Relaxed structures from a DFT study of perovskite SrTiO3 with 1 Mg for Ti and 2 Ta for Ti in 8 formula units; lowest arrangement found, stress-free

They can include metastable forms, forms that only their symmetry keeps from distorting, and reference structures, such as a clean host or a free molecule. Many lattices were held, and may come from another functional. Learned potentials proposed many of the starting structures, and made any amorphous part.

A crystal, started in the perovskite structure (1 Mg, 24 O, 8 Sr, 2 Ta and 5 Ti atoms), loosely relaxed in PBEsol with the lattice free:
40
Lattice="7.9335 0.0033 0.0013 0.0032 7.8093 -0.0004 0.0013 -0.0004 7.808" pbc="T T T"
O 2.049 2.289 0.027
O 1.973 5.5 0.007
O 6.036 5.958 0.034
O 5.978 1.851 0.087
O 1.992 7.806 1.61
O 0.089 1.98 1.939
O 5.955 3.924 1.857
O 3.999 5.884 1.902
Ti 1.939 1.95 1.962
O 3.981 1.915 1.988
Ti 5.884 1.95 1.965
O 0.035 5.82 2.018
Ta 2 5.853 1.963
Ti 5.958 5.856 1.965
O 6.015 7.782 2.068
O 2.059 3.897 2.309
O 6.024 2.046 3.839
O 1.996 1.601 3.898
O 5.933 5.748 3.891
O 2.077 6.198 3.915
Sr 4.11 0.041 3.961
Sr 7.802 0.037 3.957
Sr 4.108 3.856 3.959
Sr 7.8 3.867 3.957
O 2.013 3.915 5.52
O 3.96 1.958 5.84
O 0.092 5.867 5.815
O 5.992 7.73 5.768
O 0.079 1.937 5.893
Ta 2.012 1.948 5.866
Mg 5.984 1.95 5.867
O 3.983 5.838 5.918
Ti 1.941 5.853 5.867
Ti 5.886 5.854 5.873
O 6.014 3.978 5.963
O 2.036 7.787 6.209
Sr 4.104 0.044 7.785
Sr 7.8 0.042 7.776
Sr 4.103 3.868 7.775
Sr 7.797 3.857 7.783

A crystal, started in the perovskite structure (1 Mg, 24 O, 8 Sr, 2 Ta and 5 Ti atoms), loosely relaxed in PBEsol with the lattice free:
40
Lattice="7.8083 -0.0004 0.0017 -0.0004 7.8091 0.0023 0.0016 0.0023 7.9408" pbc="T T T"
O 2.102 1.928 0.028
O 5.977 5.843 0.059
O 5.604 0.003 1.942
O 0.112 1.586 1.926
Ti 2.059 1.943 1.858
Ta 5.961 1.944 1.947
O 3.998 5.492 1.933
Ta 2.058 5.848 1.948
Ti 5.961 5.85 1.943
O 4.002 2.3 2.012
O 1.699 3.89 1.95
O 6.316 3.885 1.956
O 0.115 6.204 1.966
O 2.413 7.808 1.99
O 5.945 5.856 3.836
O 6.004 1.934 3.93
O 2.073 5.83 3.931
O 2.01 1.962 3.957
Sr 0.054 3.948 4.054
Sr 4.062 3.956 4.059
Sr 0.057 7.752 4.053
Sr 4.066 7.751 4.057
Ti 2.056 1.948 5.811
O 1.949 0.007 5.927
O 6.06 0.067 5.926
O 3.996 1.837 5.903
Ti 5.965 1.946 5.916
O 5.863 3.824 5.91
O 0.18 5.751 5.904
Ti 2.058 5.851 5.916
O 3.936 5.949 5.933
Mg 5.962 5.85 5.917
O 0.119 2.054 5.986
O 2.166 3.885 5.961
Sr 0.062 3.949 7.76
Sr 4.057 3.938 7.76
Sr 0.059 7.758 7.757
Sr 4.051 7.759 7.758
O 5.919 1.957 7.922
O 2.042 5.87 7.922

A crystal, started in the perovskite structure (1 Mg, 24 O, 8 Sr, 2 Ta and 5 Ti atoms), loosely relaxed in PBEsol with the lattice free:
40
Lattice="7.8367 -0.0003 -0.0009 -0.0003 7.892 -0.0098 -0.0009 -0.0096 7.8393" pbc="T T T"
Sr 3.976 4.069 0.009
Sr 7.81 4.078 0.021
O 1.925 5.907 -0.003
Sr 7.81 7.745 0.038
Sr 3.984 7.763 -0.001
O 5.971 5.914 0.058
O 0.086 2.009 1.641
Ti 1.904 2.027 1.926
O 2.075 3.902 1.937
O 5.874 3.895 1.94
Ti 5.898 5.947 1.943
Ti 1.978 5.978 1.947
O 3.942 5.952 1.877
O 1.953 7.87 1.933
O 5.991 0.006 1.959
Ti 5.816 1.989 1.967
O 0.057 5.845 2.001
O 3.993 1.89 2.24
Sr 3.968 4.104 3.837
O 5.85 5.886 3.824
O 1.711 1.942 3.904
O 6.242 1.962 3.899
Sr 7.812 4.09 3.889
O 2.056 5.886 3.878
Sr 3.977 7.768 3.877
Sr 7.818 7.782 3.88
O 3.95 2.218 5.554
O 2.251 0.005 5.848
O 5.661 0.041 5.838
O 0.122 6.14 5.794
Ta 1.991 1.963 5.865
Ta 5.909 1.963 5.864
O 1.736 3.904 5.881
O 6.167 3.877 5.891
O 3.856 5.67 5.919
Ti 1.988 5.912 5.87
Mg 5.904 5.905 5.86
O 0.051 1.695 6.162
O 2.328 1.949 7.815
O 5.63 1.946 7.832

A crystal, started in the perovskite structure (MgSr8Ta2Ti5O24), loosely relaxed in PBEsol with the lattice free:
{"group": "Cm", "cell": {"a": 11.13, "b": 11.112, "c": 7.828, "beta": 90.02}, "sites": [["Mg", "2a", 0.2504, 0.5, 0.7537], ["O", "2a", 0.2135, 0, 0.5042], ["O", "2a", 0.245, 0.5, 0.4955], ["O", "2a", 0.2558, 0.5, 0.0131], ["O", "2a", 0.2872, 0, 0.0046], ["O", "4b", 0.0209, 0.2356, 0.5038], ["O", "4b", 0.12, 0.37, 0.7618], ["O", "4b", 0.1235, 0.374, 0.2487], ["O", "4b", 0.1269, 0.1253, 0.2184], ["O", "4b", 0.1275, 0.1244, 0.7915], ["O", "4b", 0.3735, 0.1246, 0.7183], ["O", "4b", 0.3739, 0.125, 0.2927], ["O", "4b", 0.3769, 0.3738, 0.2611], ["O", "4b", 0.381, 0.3702, 0.7504], ["O", "4b", 0.48, 0.2357, 0.0097], ["Sr", "2a", 0.0151, 0.5, 0.5059], ["Sr", "2a", 0.0185, 0.5, 0.9935], ["Sr", "2a", 0.4818, 0.5, 0.506], ["Sr", "2a", 0.4856, 0.5, 0.9953], ["Sr", "4b", 0.2501, 0.2645, 0.9947], ["Sr", "4b", 0.2508, 0.2646, 0.5056], ["Ta", "2a", 0.2503, 0, 0.7526], ["Ta", "2a", 0.2504, 0, 0.2529], ["Ti", "2a", 0.25, 0.5, 0.2531], ["Ti", "4b", 0.0015, 0.2491, 0.7422], ["Ti", "4b", 0.4993, 0.2492, 0.2441]]}

A crystal, started in the perovskite structure (1 Mg, 24 O, 8 Sr, 2 Ta and 5 Ti atoms), relaxed in PBEsol with the lattice free:
40
Lattice="7.9277 -0.0004 0.0009 -0.0003 7.8174 -0.0005 0.0008 -0.0005 7.8169" pbc="T T T"
Sr 4.007 0.042 0.046
Sr 7.877 0.043 0.04
Sr 4.009 3.858 0.035
Sr 7.879 3.86 0.041
O 5.987 6 0.019
O 1.992 7.756 1.609
O 5.955 3.92 1.816
Ti 5.95 1.959 1.938
Ti 5.95 5.869 1.922
Mg 1.984 1.945 1.956
O 4.06 1.94 1.972
O 7.84 1.935 1.954
O 3.991 5.847 1.953
O 0 5.853 1.976
Ta 1.987 5.854 1.953
O 5.949 7.769 2.116
O 1.987 3.95 2.305
Sr 4.011 3.864 3.846
Sr 7.873 0.045 3.859
Sr 4.009 0.058 3.856
O 5.961 2.082 3.948
Sr 7.875 3.861 3.855
O 5.964 5.679 3.923
O 2.019 6.201 3.934
O 1.981 1.594 3.962
O 2.011 3.916 5.516
O 5.977 7.793 5.716
Ti 5.859 5.884 5.828
O 0 1.938 5.878
Ta 1.987 1.95 5.862
O 3.991 1.933 5.86
Ti 5.95 1.98 5.856
O 0.058 5.841 5.863
O 4.004 5.843 5.886
Ti 1.9 5.86 5.859
O 5.974 3.88 6.037
O 2.006 7.783 6.213
O 5.944 1.781 7.797
O 1.999 2.29 7.768
O 1.999 5.503 7.801

A crystal, started in the perovskite structure (1 Mg, 24 O, 8 Sr, 2 Ta and 5 Ti atoms), relaxed in r2SCAN+rVV10 with the lattice free:
40
Lattice="7.9266 -0.0004 0.0009 -0.0003 7.8296 -0.0002 0.0009 -0.0002 7.8293" pbc="T T T"
Sr 4.006 0.042 0.05
Sr 7.878 0.042 0.043
Sr 4.006 3.86 0.042
Sr 7.879 3.863 0.046
O 5.98 5.977 0.015
O 1.989 7.77 1.647
O 5.951 3.93 1.851
Ti 5.949 5.87 1.936
Mg 1.984 1.948 1.958
O 4.058 1.944 1.966
O 7.842 1.945 1.958
Ti 5.949 1.955 1.951
O 0.001 5.861 1.972
Ta 1.987 5.863 1.958
O 3.989 5.861 1.957
O 5.951 7.785 2.08
O 1.99 3.956 2.272
Sr 7.876 0.041 3.866
Sr 4.007 0.051 3.865
Sr 4.007 3.865 3.858
Sr 7.877 3.862 3.865
O 5.966 5.731 3.925
O 2.015 6.181 3.938
O 1.985 1.634 3.966
O 5.956 2.055 3.951
O 2.006 3.923 5.555
Ti 5.862 5.884 5.849
O 5.97 7.811 5.758
O 0.001 1.94 5.88
O 3.989 1.944 5.871
Ta 1.987 1.95 5.872
Ti 5.949 1.972 5.87
O 0.058 5.859 5.873
Ti 1.903 5.866 5.871
O 4.004 5.853 5.887
O 5.976 3.891 6.004
O 2.01 7.798 6.192
O 5.948 1.825 7.806
O 1.994 2.259 7.781
O 2.001 5.543 7.813

A crystal, started in the perovskite structure (MgSr8Ta2Ti5O24), relaxed in LDA with the lattice free:
{"group": "P4", "cell": {"a": 7.738, "c": 7.861}, "sites": [["Mg", "1a", 0, 0, 0.2503], ["O", "1a", 0, 0, 0.5114], ["O", "1a", 0, 0, 0.9897], ["O", "1b", 0.5, 0.5, 0.0059], ["O", "1b", 0.5, 0.5, 0.5039], ["O", "2c", 0, 0.5, 0.5036], ["O", "2c", 0, 0.5, 0.9994], ["O", "4d", 0.0208, 0.2535, 0.7507], ["O", "4d", 0.0473, 0.7442, 0.2508], ["O", "4d", 0.2497, 0.5222, 0.7534], ["O", "4d", 0.253, 0.4526, 0.2531], ["Sr", "4d", 0.2432, 0.7554, 0.5064], ["Sr", "4d", 0.2442, 0.7557, 0.9934], ["Ta", "2c", 0, 0.5, 0.2508], ["Ti", "1a", 0, 0, 0.7506], ["Ti", "1b", 0.5, 0.5, 0.2411], ["Ti", "1b", 0.5, 0.5, 0.7406], ["Ti", "2c", 0, 0.5, 0.7507]]}
